Relaxed structures: amorphous SiO2/HfO2 with an oxide layer of 75% Be and 25% La

Each slab has the added oxide between SiO2 below and HfO2 above. Learned potentials melted, quenched and relaxed it. DFT then relaxed only its middle, for up to 12 steps.

A slab (Be6Hf24La2O105Si24), relaxed in r2SCAN:
161
Lattice="10.5 0 0 0 10.5 0 0 0 28" pbc="T T F"
O 0.8 4.905 5.226
O 2.121 7.28 5.21
O 3.674 9.359 5.515
O 4.831 1.484 5.62
O 0.813 2.128 5.571
O 10.127 7.461 5.581
O 3.021 3.514 5.687
Si 0.868 6.426 5.794
O 6.137 9.443 5.85
Si 1.425 3.586 5.974
O 0.05 10.174 5.984
Si 4.831 10.38 6.094
Si 3.241 7.932 6.182
Si 4.372 2.923 6.375
O 5.405 4.219 6.36
O 4.287 6.705 6.366
Si 9.913 8.779 6.534
O 6.742 6.724 6.603
Si 0.687 0.964 6.721
Si 6.857 8.357 6.846
O 8.355 8.876 6.764
Si 5.452 5.758 6.973
O 1.055 6.288 7.412
O 2.126 0.716 7.464
O 1.073 3.748 7.55
O 2.691 8.242 7.699
O 4.603 10.493 7.686
O 10.264 1.556 7.945
O 4.023 2.496 7.918
O 0.096 8.623 7.997
Si 3.498 0.993 8.316
Si 1.317 7.613 8.302
O 6.269 8.581 8.332
O 5.309 5.519 8.58
Si 0.381 2.865 8.704
O 6.868 3.505 8.786
O 9.354 3.477 8.792
O 7.712 0.972 8.863
Si 8.082 2.553 9.268
Si 6.909 10.029 9.341
Si 5.743 4.304 9.628
O 1.4 7.178 9.846
O 3.382 0.956 9.91
O 5.764 0.257 10.237
O 0.915 2.473 10.159
O 4.967 3.014 10.327
O 7.953 9.32 10.329
O 10.323 5.134 10.618
Si 4.752 1.443 10.695
O 8.345 2.869 10.883
O 6.098 5.209 10.899
Si 0.448 6.596 11.034
O 9.689 7.579 11.152
Si 9.274 4.149 11.423
Si 8.393 8.424 11.609
Si 0.826 2.252 11.785
O 7.109 7.447 11.923
Si 6.859 5.861 12.144
O 2.348 2.493 12.217
O 8.299 5.129 12.213
O 4.641 1.303 12.301
O 10.299 3.366 12.429
O 1.364 6.509 12.37
O 0.27 0.906 12.474
O 8.783 9.216 12.94
Si 3.318 1.607 13.157
O 2.562 0.197 13.538
O 6.047 5.655 13.521
Be 0.989 0.124 13.597
Si 1.588 6.896 13.957
O 2.68 8.068 14.116
O 6.96 2.702 14.411
Be 3.127 9.511 14.441
La 9.044 1.787 14.481
O 3.49 2.513 14.474
O 0.062 7.108 14.535
O 8.723 4.693 14.791
O 2.007 5.598 14.884
Hf 9.149 8.684 14.873
O 0.357 10.213 14.912
La 5.479 7.697 15.002
Hf 6.773 4.443 15.066
O 0.794 3.048 15.163
O 7.674 7.45 15.186
O 4.394 9.794 15.229
O 8.041 10.362 15.32
Si 2.307 2.63 15.597
Hf 10.429 5.046 15.642
Be 3.088 5.363 16.099
O 4.689 5.643 16.112
O 2.433 1.242 16.454
O 2.796 3.765 16.645
O 9.689 9.008 16.947
O 9.623 1.207 16.964
O 6.182 1.163 17.062
O 6.772 4.144 17.064
O 9.426 4.06 17.15
O 6.163 9.03 17.081
O 2.615 9.225 17.117
O 0.069 6.286 17.19
Hf 4.482 10.444 17.21
Hf 0.846 10.464 17.175
Hf 7.876 0.041 17.342
O 2.683 6.037 17.548
Be 4.32 5.54 17.843
Be 8.066 4.901 17.855
Be 1.223 5.701 18.252
O 7.99 6.563 18.258
O 4.28 1.634 18.491
Hf 9.694 2.678 18.54
Hf 6.212 2.75 18.473
O 1.036 1.619 18.561
Hf 2.689 2.845 18.552
O 4.719 6.867 18.582
Hf 9.856 7.729 18.553
Hf 2.817 7.88 18.608
Hf 6.449 7.819 18.659
O 7.939 1.575 18.767
O 4.471 4.211 18.854
O 0.81 9.392 18.933
O 1.066 4.229 18.95
O 8.024 9.225 18.995
O 4.438 9.388 18.999
O 7.981 4.042 19.139
O 1.09 6.908 19.252
O 2.744 2.974 20.648
O 6.242 2.976 20.65
O 9.743 2.97 20.652
O 2.744 8.222 20.664
O 6.242 8.223 20.664
O 9.743 8.219 20.663
O 2.743 5.5 20.849
O 9.746 5.498 20.85
O 2.744 0.248 20.852
O 6.247 0.248 20.854
O 9.744 0.243 20.856
O 6.249 5.5 20.854
Hf 0.994 4.385 21.134
Hf 4.495 4.388 21.134
Hf 7.996 4.386 21.137
Hf 0.995 9.634 21.148
Hf 4.494 9.635 21.148
Hf 7.993 9.633 21.15
Hf 2.745 1.724 22.233
Hf 6.245 1.724 22.235
Hf 9.745 1.719 22.236
Hf 2.745 6.967 22.243
Hf 6.246 6.969 22.245
Hf 9.746 6.966 22.243
O 0.997 3.014 22.605
O 4.491 3.016 22.605
O 7.99 3.013 22.607
O 0.995 8.261 22.619
O 4.493 8.261 22.619
O 7.99 8.26 22.621
O 0.995 0.576 22.666
O 4.495 0.577 22.664
O 7.995 0.575 22.669
O 0.994 5.82 22.665
O 4.494 5.821 22.663
O 8 5.82 22.668

A slab (Be6Hf24La2O105Si24), relaxed in r2SCAN:
161
Lattice="10.5 0 0 0 10.5 0 0 0 28" pbc="T T F"
O 8.537 1.519 5.196
O 7.627 9.33 5.233
O 7.318 6.586 5.298
O 9.685 7.836 5.428
O 0.241 3.421 5.539
O 8.149 4.062 5.471
O 1.026 5.926 5.703
O 5.529 4.662 5.843
Si 7.677 0.293 5.927
Si 9.214 2.897 5.856
Si 8.112 7.9 5.863
Si 7.079 5.138 6.033
O 2.837 4.144 6.09
Si 1.261 4.443 6.34
Si 0.442 7.311 6.281
O 6.146 0.677 6.361
O 1.574 8.473 6.547
Si 4.309 4.074 6.769
O 4.557 2.524 7.081
O 8.451 0.153 7.345
O 9.367 2.627 7.453
O 7.882 7.853 7.484
O 7.405 5.312 7.625
Si 5.653 1.527 7.68
O 10.353 6.924 7.732
O 3.285 7.091 7.845
Si 2.449 8.462 7.931
O 0.984 4.418 7.96
Si 8.473 1.536 8.213
O 4.376 4.827 8.204
O 7.002 2.208 8.283
O 3.362 9.729 8.278
Si 7.291 6.694 8.473
O 5.745 7.101 8.621
Si 4.351 6.326 8.779
O 5.183 0.716 9
Si 0.09 7.552 9.239
O 1.399 8.478 9.163
Si 0.862 4.712 9.536
Si 4.12 10.176 9.609
O 9.037 1.131 9.678
O 7.957 6.518 9.932
O 0.448 6.201 10.035
O 9.499 8.43 10.063
O 10.268 3.799 10.283
O 2.271 4.465 10.298
O 3.908 6.395 10.32
O 4.676 8.851 10.33
O 3.073 0.388 10.584
Si 8.321 7.75 10.992
Si 9.534 0.953 11.198
O 6.935 8.599 11.154
O 0.595 0.613 11.298
Si 3.069 5.416 11.327
Si 5.458 8.014 11.517
Si 2.03 0.04 11.785
Si 10.215 3.613 11.894
O 9.241 2.33 12.038
O 5.892 6.458 11.952
O 4.151 4.481 12.108
O 8.651 10.465 12.126
O 1.896 9.012 12.228
O 2.377 6.437 12.373
O 1.185 3.305 12.487
O 8.811 7.492 12.495
Be 2.888 7.926 12.462
O 6.249 1.132 12.783
O 4.433 8.401 12.758
O 9.483 4.659 12.878
Si 5.456 5.171 12.863
O 2.745 0.858 13.014
O 6.541 3.913 12.982
Be 5.752 2.564 13.1
Si 7.638 0.433 13.325
Be 8.264 8.33 13.704
Hf 2.35 2.694 13.934
O 7.161 9.489 13.922
O 4.55 2.538 14.071
La 0.328 6.375 14.249
La 4.64 10.364 14.189
O 5.024 5.637 14.344
O 8.201 1.474 14.447
Hf 8.484 3.564 14.436
O 2.203 4.473 14.784
O 9.065 7.958 14.934
O 1.062 1.645 15.092
O 9.886 4.596 15.378
O 7.333 4.842 15.429
Be 5.841 4.948 15.428
O 2.509 9.801 15.461
Be 4.761 2.659 15.65
O 2.427 7.167 15.572
Si 2.013 0.753 16.033
O 3.378 1.726 16.011
Hf 3.23 5.404 16.162
O 4.894 4.091 16.361
O 5.724 1.818 16.579
O 8.613 2.931 16.633
O 10.168 6.65 16.822
O 4.655 9.996 16.826
O 9.948 10.062 16.806
O 4.637 6.815 16.878
Hf 8.855 8.287 16.864
Hf 3.302 8.42 16.915
Be 4.374 1.078 17.108
Hf 8.756 4.989 17.137
Hf 8.557 1.109 17.335
O 7.444 9.744 17.31
O 7.544 6.86 17.467
O 1.895 0.574 17.623
O 2.14 5.352 17.764
O 7.083 4.57 18.294
O 1.886 8.31 18.277
Hf 5.815 3.062 18.354
Hf 5.829 6.359 18.462
Hf 0.74 6.468 18.51
Hf 0.534 9.996 18.53
Hf 5.903 10.17 18.491
O 7.118 1.418 18.713
O 4.524 1.268 18.751
O 9.787 1.082 18.895
O 4.66 4.755 18.942
O 9.831 5.012 18.855
O 4.919 8.323 18.888
O 9.822 8.287 18.869
O 0.545 3.032 20.578
O 5.793 3.036 20.557
O 0.544 6.536 20.581
O 5.791 6.541 20.56
O 0.545 10.038 20.579
O 5.79 10.047 20.556
O 3.264 3.039 20.761
O 8.518 3.033 20.765
O 3.261 6.54 20.757
O 8.518 6.537 20.768
O 3.261 10.04 20.759
O 8.518 10.036 20.763
Hf 4.381 1.29 21.04
Hf 4.379 4.79 21.041
Hf 4.378 8.291 21.038
Hf 9.636 1.285 21.06
Hf 9.633 4.785 21.062
Hf 9.634 8.288 21.062
Hf 7.041 3.034 22.146
Hf 7.041 6.538 22.147
Hf 7.041 10.038 22.145
Hf 1.8 3.036 22.16
Hf 1.8 6.537 22.16
Hf 1.8 10.037 22.161
O 0.505 1.289 22.537
O 5.748 1.294 22.516
O 0.503 4.787 22.537
O 5.748 4.792 22.514
O 0.504 8.289 22.537
O 5.748 8.297 22.51
O 2.949 1.286 22.577
O 8.191 1.284 22.579
O 2.947 4.789 22.575
O 8.187 4.784 22.578
O 2.948 8.287 22.576
O 8.188 8.288 22.58

A slab (Be6Hf24La2O105Si24), relaxed in r2SCAN:
161
Lattice="10.5 0 0 0 10.5 0 0 0 28" pbc="T T F"
O 0.289 7.352 5.196
O 8.168 8.371 5.194
O 5.524 9.154 5.326
O 7.539 0.433 5.354
O 8.546 5.795 5.404
O 2.95 8.216 5.401
O 7.878 3.098 5.73
Si 9.219 7.242 5.729
Si 7.068 9.426 5.796
O 3.415 0.221 6.056
O 9.895 1.526 6.123
O 10.325 4.081 6.101
Si 1.636 7.568 6.122
Si 4.06 9.236 6.055
Si 8.265 1.59 6.231
O 1.94 2.366 6.249
Si 8.732 4.411 6.222
Si 0.412 2.685 6.666
O 2.099 6.208 6.895
Si 2.875 1.327 7.1
O 9.375 7.399 7.346
O 1.203 8.597 7.312
O 7.112 9.356 7.428
O 4.313 8.902 7.606
O 4.19 2.051 7.746
O 7.849 1.303 7.81
O 8.316 4.594 7.766
Si 10.303 8.498 8.109
O 9.588 9.929 8.06
O 1.874 0.763 8.29
O 0.317 2.795 8.295
O 5.764 4.244 8.295
O 3.12 4.274 8.32
Si 2.657 5.803 8.37
Si 8.041 10.284 8.395
Si 4.426 3.384 8.649
O 3.954 6.67 8.825
Si 7.232 4.565 8.919
Si 4.071 8.29 9.088
Si 0.958 1.709 9.31
O 1.435 5.857 9.424
O 6.976 6.009 9.585
O 0.057 8.217 9.674
O 2.699 8.681 9.891
O 7.575 10.114 9.946
O 10.259 0.948 10.059
O 5.253 8.833 10.074
O 4.598 2.971 10.181
O 7.996 3.787 10.155
O 1.838 2.429 10.42
Si 1.321 8.389 10.676
Si 6.615 9.2 10.887
Si 1.279 5.598 11.019
Si 6.714 6.359 11.122
Be 10.169 0.053 11.211
O 7.379 7.813 11.181
O 10.312 4.915 11.266
Si 8.819 4.271 11.468
O 5.168 6.168 11.533
O 2.641 4.91 11.586
Si 4.863 2.544 11.703
O 1.31 7.103 11.655
O 0.922 9.633 11.653
Be 2.131 2.161 11.847
O 6.264 1.84 11.883
O 7.766 5.457 12.127
O 3.576 1.641 12.242
Si 4.038 5.293 12.404
O 6.487 9.712 12.448
O 9.545 0.497 12.547
Be 10.032 1.992 12.476
O 8.955 3.073 12.517
O 4.815 3.889 12.622
O 0.997 2.147 12.948
Be 3.739 0.974 13.679
O 3.685 6.015 13.748
Be 7.65 6.038 13.704
Hf 0.763 10.236 13.688
La 7.311 1.518 13.779
O 6.839 7.295 13.831
Si 6.29 8.819 13.863
O 4.747 8.842 14.231
O 2.422 0.53 14.326
O 5.011 1.292 14.443
O 8.272 5.181 14.79
O 0.115 6.455 14.851
O 10.302 0.789 15.027
O 7.181 9.66 14.997
Hf 1.269 2.433 15.108
O 3.037 3.239 15.168
O 0.799 8.893 15.178
O 6.507 3.37 15.332
O 10.48 3.874 15.48
Si 9.747 5.314 15.497
La 4.227 7.121 15.588
Be 0.984 7.398 15.601
Hf 4.743 2.579 15.925
O 2.082 7.037 16.639
Hf 7.248 4.499 16.831
Hf 0.308 10.065 16.8
O 1.27 1.442 16.908
O 6.02 6.117 16.876
O 5.951 1.022 16.967
O 9.141 5.7 17.008
Hf 6.956 9.806 17.022
O 8.916 0.169 17.231
O 5.329 8.688 17.324
O 3.664 2.239 17.698
O 8.475 3.177 17.807
O 5.718 3.61 17.805
O 10.411 8.307 17.795
O 2.074 9.607 17.989
O 7.639 8.35 18.342
Hf 1.957 7.531 18.549
Hf 2.32 1.028 18.601
Hf 9.167 6.96 18.629
Hf 5.837 7.18 18.583
Hf 9.015 1.595 18.683
Hf 5.478 1.88 18.73
O 3.835 6.726 18.908
O 0.337 0.808 19.201
O 7.263 0.782 19.199
O 7.417 5.89 19.174
O 0.506 6.206 19.201
O 4.109 0.468 19.318
O 2.165 1.969 20.834
O 5.661 1.966 20.833
O 9.164 1.964 20.833
O 2.157 7.218 20.829
O 5.664 7.215 20.831
O 9.166 7.215 20.831
O 2.163 4.691 21.024
O 5.664 4.69 21.024
O 9.164 4.686 21.02
O 2.164 9.943 21.025
O 5.663 9.939 21.023
O 9.164 9.939 21.022
Hf 0.415 0.559 21.316
Hf 3.914 0.56 21.317
Hf 7.414 0.557 21.315
Hf 0.413 5.809 21.313
Hf 3.913 5.807 21.312
Hf 7.415 5.806 21.313
Hf 2.163 3.224 22.417
Hf 5.663 3.222 22.416
Hf 9.164 3.222 22.415
Hf 2.162 8.472 22.413
Hf 5.663 8.472 22.413
Hf 9.164 8.471 22.414
O 0.414 1.931 22.788
O 3.914 1.932 22.789
O 7.413 1.931 22.785
O 0.411 4.373 22.842
O 3.913 4.374 22.842
O 7.415 4.373 22.843
O 0.413 7.18 22.787
O 3.909 7.182 22.78
O 7.415 7.18 22.783
O 0.412 9.623 22.843
O 3.914 9.622 22.842
O 7.413 9.621 22.842

A slab (Be6Hf24La2O105Si24), relaxed in r2SCAN:
161
Lattice="10.5 0 0 0 10.5 0 0 0 28" pbc="T T F"
O 8.62 4.161 5.25
O 5.714 4.137 5.442
O 0.747 5.16 5.408
O 2.702 7.331 5.535
O 5.277 7.773 5.722
O 3.892 2.138 5.87
Si 7.195 4.681 5.92
O 7.341 6.293 5.859
O 3.81 9.864 6.047
Si 10.064 4.243 6.07
Si 2.022 5.938 6.125
O 3.202 4.806 6.158
Si 4.367 3.67 6.293
Si 3.845 8.242 6.29
O 0.061 2.708 6.419
O 7.486 8.92 6.508
Si 6.628 7.547 6.576
O 9.301 0.423 6.688
Si 3.911 0.792 6.828
Si 8.727 9.537 7.339
O 9.757 8.275 7.421
Si 9.943 1.676 7.543
O 7.202 4.192 7.458
O 9.688 4.899 7.521
O 1.394 6.51 7.508
O 2.667 0.768 7.839
O 5.21 1.019 7.824
O 4.679 3.568 7.882
O 3.847 7.892 7.894
O 6.277 7.185 8.143
Si 0.535 7.675 8.228
Si 8.517 4.153 8.378
O 8.979 2.593 8.495
O 1.433 8.998 8.472
O 0.371 0.977 8.674
Si 5.148 2.332 8.811
O 8.257 10.079 8.79
Si 1.675 0.043 8.876
Si 4.896 7.31 9.001
O 0.144 7.004 9.648
O 6.446 2.672 9.705
O 8.192 5.038 9.672
O 4.604 5.905 9.699
O 3.898 2.167 9.882
O 4.865 8.444 10.106
O 2.319 0.081 10.371
O 2.2 5.378 10.359
Si 8.375 10.096 10.465
Si 0.791 6.028 10.767
Si 3.572 1.014 10.952
Si 3.682 5.544 10.985
O 5.011 0.271 11.062
O 7.842 0.999 11.08
O 10.367 4.736 11.056
O 7.192 9.113 11.081
Si 7.095 2.388 11.173
Si 8.767 4.853 11.164
Si 5.599 9.277 11.246
O 9.818 9.901 11.162
O 8.252 3.416 11.638
O 4.286 4.233 11.693
O 3.632 6.626 12.125
O 0.796 6.887 12.122
O 8.366 6.052 12.157
O 2.901 1.329 12.389
O 6.025 2.581 12.374
Be 3.605 7.986 12.633
O 4.97 8.744 12.643
Si 5.293 3.938 12.919
La 0.718 10.492 12.894
O 6.292 5.116 13.335
O 2.374 8.434 13.439
Si 1.184 7.313 13.619
Si 7.714 5.876 13.655
O 10.455 8.31 14.119
O 5.057 0.784 14.175
O 1.38 2.812 14.165
O 4.414 3.639 14.267
Hf 3.366 1.763 14.365
O 7.397 7.256 14.39
O 8.718 4.823 14.465
O 1.309 6.05 14.624
Be 6.345 1.318 14.816
La 5.644 8.736 14.863
Hf 0.344 4.171 14.986
O 9.981 0.352 15.106
O 2.442 0.231 15.164
O 6.694 2.775 15.312
O 7.031 0.07 15.45
Be 5.24 3.342 15.647
Be 8.044 3.729 15.575
Hf 9.892 9.1 15.827
O 9.51 2.96 15.954
Be 9.915 1.458 16.341
O 4.1 2.191 16.362
O 4.293 7.12 16.409
O 1.516 4.281 16.67
O 8.163 8.73 16.831
O 1.132 9.027 16.8
O 5.013 4.451 16.886
O 7.72 4.463 16.984
Hf 3.216 5.451 16.961
O 4.778 9.738 17.045
Hf 2.644 0.133 17.151
O 0.873 1.378 17.175
Hf 7.038 0.007 17.406
O 8.73 1.126 17.503
Be 6.415 5.085 17.663
O 9.969 6.718 17.896
O 6.409 6.634 18.141
Hf 4.649 8.063 18.218
O 6.333 1.632 18.293
Hf 4.651 2.745 18.302
Hf 1.313 2.93 18.306
Hf 8.139 2.965 18.256
O 2.767 6.715 18.374
Hf 8.227 7.563 18.457
Hf 0.998 7.871 18.462
O 2.973 1.56 18.588
O 3.046 4.127 18.722
O 9.972 3.662 18.834
O 2.861 9.232 18.769
O 6.364 4.039 18.93
O 6.526 9.113 18.858
O 9.875 9.056 18.936
O 1.175 2.767 20.485
O 4.673 2.772 20.482
O 8.181 2.766 20.484
O 1.178 8.016 20.492
O 4.677 8.02 20.49
O 8.186 8.015 20.493
O 1.173 0.044 20.688
O 4.675 0.046 20.682
O 8.178 0.042 20.686
O 1.176 5.294 20.685
O 4.678 5.298 20.677
O 8.178 5.295 20.682
Hf 2.927 4.184 20.966
Hf 6.426 4.185 20.965
Hf 9.927 4.181 20.97
Hf 2.924 9.432 20.975
Hf 6.425 9.433 20.974
Hf 9.927 9.43 20.979
Hf 1.174 1.521 22.073
Hf 4.674 1.521 22.067
Hf 8.176 1.519 22.071
Hf 1.177 6.767 22.077
Hf 4.679 6.768 22.072
Hf 8.18 6.766 22.076
O 2.924 2.816 22.441
O 6.423 2.815 22.436
O 9.925 2.815 22.446
O 2.926 8.064 22.449
O 6.428 8.064 22.446
O 2.925 0.376 22.497
O 6.423 0.375 22.495
O 9.924 0.373 22.501
O 2.931 5.621 22.494
O 6.427 5.622 22.493
O 9.926 5.62 22.498
O 9.93 8.062 22.455

A slab (Be6Hf24La2O105Si24), relaxed in r2SCAN:
161
Lattice="10.5 0 0 0 10.5 0 0 0 28" pbc="T T F"
O 6.755 5.609 5.298
O 3.919 6.022 5.288
O 9.316 6.219 5.306
O 10.026 8.776 5.304
O 8.464 3.611 5.473
O 1.366 6.71 5.471
O 8.96 0.891 5.687
Si 8.218 5.173 5.871
Si 10.4 7.28 5.872
O 2.693 2.35 5.985
O 5.055 3.831 6.039
Si 5.292 5.45 5.972
O 0.951 0.298 6.152
Si 9.948 10.167 6.155
Si 2.692 6.386 6.323
Si 8.991 2.382 6.391
O 4.995 1.237 6.679
Si 4.161 2.634 6.657
O 0.071 2.704 6.664
Si 1.38 1.749 6.75
O 3.12 7.67 7.217
O 5.401 6.365 7.339
O 5.299 9.043 7.291
O 2.547 5.173 7.416
O 8.339 5.241 7.49
O 10.437 7.407 7.503
O 8.08 2.36 7.745
O 9.418 9.768 7.653
Si 5.199 0.071 7.806
Si 4.609 7.704 7.874
O 3.86 3.095 8.179
O 1.715 1.569 8.314
O 6.625 0.3 8.513
Si 9.597 8.398 8.503
Si 3.162 4.442 8.743
O 3.906 0.121 8.784
O 8.208 7.57 8.772
Si 8.342 5.941 8.931
Si 7.268 1.722 8.98
Si 2.606 0.81 9.438
O 6.226 2.876 9.482
O 4.536 4.993 9.454
O 4.432 7.652 9.497
O 9.694 5.771 9.842
O 2.04 4.5 9.887
O 7.203 5.275 9.9
O 10.264 8.38 9.993
Si 5.857 4.322 10.122
O 8.191 1.326 10.205
O 1.731 10.251 10.162
Be 0.399 6.795 10.406
O 3.183 1.918 10.507
O 1.917 7.59 10.466
Be 1.072 9.049 10.72
Si 3.5 7.568 10.841
Si 2.175 5.023 11.427
O 5.667 4.322 11.715
O 0.766 5.7 11.747
O 3.498 6.021 11.671
Si 8.143 1.107 11.812
La 9.012 4.878 12.036
O 4.003 8.552 11.969
Si 2.959 2.149 12.067
O 9.067 2.401 12.241
O 8.577 10.136 12.159
O 2.813 3.782 12.301
O 0.598 9.411 12.343
Be 9.525 9 12.378
O 6.678 1.411 12.475
O 1.562 1.471 12.51
Be 4.516 4.852 12.57
O 4.134 1.606 12.996
O 9.21 7.61 12.993
Be 10.22 2.287 13.243
Si 1.066 0.122 13.324
Si 5.596 1.337 13.657
O 0.03 3.734 13.71
O 10.304 0.903 14.021
O 4.546 4.961 14.11
La 4.369 8.292 14.185
O 8.218 5.335 14.272
O 2.14 10.147 14.436
O 5.61 10.463 14.496
O 6.786 8.138 14.609
O 5.768 2.609 14.716
Hf 8.555 7.24 14.783
Si 4.656 3.772 15.191
Hf 9.645 4.329 15.323
O 2.401 7.776 15.449
Be 9.623 0.993 15.496
O 8.739 2.468 15.567
O 10.259 6.288 15.63
O 3.226 3.184 15.701
O 8.582 10.371 15.79
Hf 6.846 9.591 16.09
O 0.594 1.039 16.438
Hf 1.766 9.784 16.419
O 5.525 4.174 16.565
O 5.019 8.564 16.582
O 0.695 4.237 16.781
Hf 1.458 6.758 16.788
O 0.202 8.527 16.773
Hf 7.223 2.697 16.883
O 8.044 7.91 16.884
O 6.145 0.984 16.988
Hf 1.881 2.505 17.119
O 8.391 4.461 17.213
O 3.03 0.652 17.272
O 3.138 5.869 17.655
O 2.429 8.417 17.936
Hf 9.389 8.346 18.242
O 8.645 2.009 18.258
Hf 4.517 4.606 18.332
Hf 4.331 7.988 18.298
Hf 4.65 1.153 18.351
Hf 9.922 4.413 18.415
O 3.341 2.908 18.451
O 0.045 6.386 18.646
O 8.121 9.927 18.736
O 5.864 2.879 18.821
O 0.044 10.151 18.823
Si 9.185 0.637 18.9
O 0.595 2.851 18.888
O 5.494 6.334 18.874
O 5.193 9.79 18.921
O 4.363 1.09 20.496
O 9.614 1.095 20.494
O 4.367 4.591 20.497
O 9.617 4.596 20.495
O 4.369 8.096 20.499
O 9.621 8.088 20.497
O 1.639 1.09 20.69
O 6.888 1.091 20.693
O 1.642 4.591 20.692
O 6.892 4.592 20.691
O 1.647 8.09 20.69
O 6.894 8.089 20.692
Hf 0.524 2.841 20.977
Hf 5.774 2.842 20.98
Hf 0.526 6.341 20.981
Hf 5.778 6.34 20.981
Hf 0.527 9.839 20.977
Hf 5.775 9.839 20.981
Hf 3.11 1.089 22.079
Hf 8.359 1.091 22.078
Hf 3.11 4.588 22.08
Hf 8.361 4.591 22.08
Hf 3.113 8.089 22.082
Hf 8.364 8.09 22.08
O 4.401 2.84 22.449
O 9.652 2.843 22.446
O 4.404 6.338 22.45
O 9.653 9.843 22.445
O 1.961 2.838 22.506
O 7.211 2.842 22.507
O 1.963 6.341 22.51
O 7.214 6.34 22.509
O 9.655 6.34 22.452
O 1.962 9.839 22.506
O 4.404 9.841 22.454
O 7.213 9.839 22.507

A slab (Be6Hf24La2O105Si24), relaxed in r2SCAN:
161
Lattice="10.5 0 0 0 10.5 0 0 0 28" pbc="T T F"
O 10.09 9.16 5.144
O 9.346 1.275 5.228
O 10.116 6.56 5.213
O 9.196 4.045 5.359
O 2.081 8.043 5.453
Si 0.441 7.893 5.725
O 7.469 5.895 5.894
Si 9.2 10.285 5.92
Si 9.087 5.543 6.005
O 4.703 9.292 6.044
O 7.614 9.796 6.016
Si 9.341 2.633 6.149
O 5.853 1.203 6.21
O 4.55 5.86 6.2
Si 3.198 8.731 6.525
Si 6.062 10.117 6.555
O 5.995 3.833 6.671
Si 6.083 5.442 6.667
O 8.076 2.392 7.128
O 0.166 2.857 7.051
O 2.293 9.936 7.12
Si 6.465 2.39 7.153
O 10.027 10.475 7.325
Si 3.392 6.002 7.402
O 0.282 7.858 7.367
O 1.754 5.787 7.468
O 9.614 5.577 7.581
O 3.493 7.612 7.678
Si 1.002 10.329 8.019
O 6.267 6.156 8.11
Si 0.398 6.431 8.177
O 6.15 9.936 8.172
O 3.85 4.76 8.371
O 1.461 1.271 8.601
Si 0.568 2.601 8.593
O 6.029 2.026 8.671
O 1.474 3.782 9.236
Si 6.247 0.564 9.34
O 0.785 9.45 9.359
O 9.777 2.279 9.507
Si 3.039 4.012 9.614
Si 6.527 5.867 9.641
O 7.185 4.376 9.789
O 0.613 6.498 9.769
O 7.746 0.554 9.896
O 3.723 2.613 9.936
O 7.551 6.915 10.334
O 5.207 6.081 10.531
O 5.176 0.525 10.552
Si 8.96 1.369 10.562
Si 0.657 9.845 10.923
O 3.089 4.868 11.043
Si 4.582 1.94 11.143
Si 7.212 3.645 11.247
O 9.755 0.157 11.276
O 1.736 0.396 11.399
Si 0.537 6.78 11.396
O 5.812 2.951 11.489
O 8.378 2.553 11.559
Si 4.116 5.999 11.705
O 0.669 8.378 11.651
O 9.556 6.347 11.817
Si 7.998 6.473 11.822
O 3.501 7.482 11.965
O 7.447 4.955 12.231
O 3.77 1.847 12.491
O 1.349 5.893 12.481
O 0.961 3.097 12.731
Be 1.888 4.394 12.763
O 7.554 7.458 13.008
O 4.756 5.458 13.101
Hf 2.095 1.111 13.225
Be 10.303 3.711 13.405
Si 3.426 8.338 13.38
O 2.607 9.68 13.477
Be 8.467 8.549 13.73
O 4.933 8.529 13.918
O 2.732 4.247 14.085
Be 6.438 8.25 14.1
O 7.428 9.541 14.223
Si 4.299 4.419 14.348
O 9.73 4.724 14.279
O 5.505 3.35 14.406
O 9.8 8.395 14.4
O 0.486 0.932 14.62
O 2.872 7.343 14.598
La 7.392 5.075 14.861
La 0.685 6.521 15.085
O 2.977 1.522 15.162
Be 6.301 2.341 15.309
O 6.445 7.232 15.356
Be 6.997 10.303 15.496
O 5.915 0.874 15.592
Hf 9.851 10.07 15.633
O 7.695 2.894 15.696
O 4.539 5.218 15.782
Hf 4.546 7.359 15.836
Hf 1.3 2.005 16.351
O 8.052 10.036 16.617
Hf 4.132 0.93 16.668
O 0.612 9.082 16.663
O 9.987 1.356 16.919
O 0.606 3.829 16.924
O 8.343 5.162 16.95
O 4.484 9.206 16.858
O 4.63 2.769 17.24
Hf 8.892 3.103 17.326
O 1.407 6.609 17.332
O 2.37 1.085 17.63
O 4.266 6.652 17.741
Hf 4.531 4.58 18.077
O 7.78 1.942 18.387
Hf 0.79 8.351 18.5
Hf 7.964 0.046 18.625
Hf 0.84 5.129 18.55
O 6.593 7.379 18.589
Hf 7.946 6.043 18.736
Hf 4.735 8.358 18.712
O 9.919 6.81 18.826
O 2.72 4.417 18.988
O 6.289 4.589 18.971
O 9.581 4.184 19.069
O 2.706 8.787 19.092
O 9.707 9.548 19.069
O 6.161 9.814 19.08
O 0.975 0.364 20.745
O 4.487 0.359 20.75
O 7.987 0.363 20.747
O 0.97 5.612 20.742
O 4.486 5.609 20.744
O 7.974 5.614 20.745
O 0.976 3.088 20.936
O 4.478 3.083 20.934
O 7.976 3.087 20.938
O 0.981 8.338 20.932
O 4.483 8.335 20.937
O 7.982 8.337 20.942
Hf 2.727 4.202 21.223
Hf 6.227 4.206 21.228
Hf 9.725 4.206 21.226
Hf 2.732 9.454 21.229
Hf 6.234 9.454 21.231
Hf 9.731 9.458 21.229
Hf 0.976 1.621 22.327
Hf 4.479 1.621 22.328
Hf 7.979 1.621 22.328
Hf 0.978 6.872 22.322
Hf 4.481 6.868 22.326
Hf 7.98 6.869 22.33
O 2.729 0.329 22.696
O 6.235 0.331 22.7
O 9.732 0.33 22.703
O 2.728 5.579 22.688
O 6.229 5.579 22.701
O 9.725 5.58 22.698
O 2.728 2.77 22.753
O 6.225 2.772 22.757
O 9.726 2.773 22.755
O 2.729 8.019 22.754
O 6.229 8.02 22.759
O 9.734 8.021 22.755
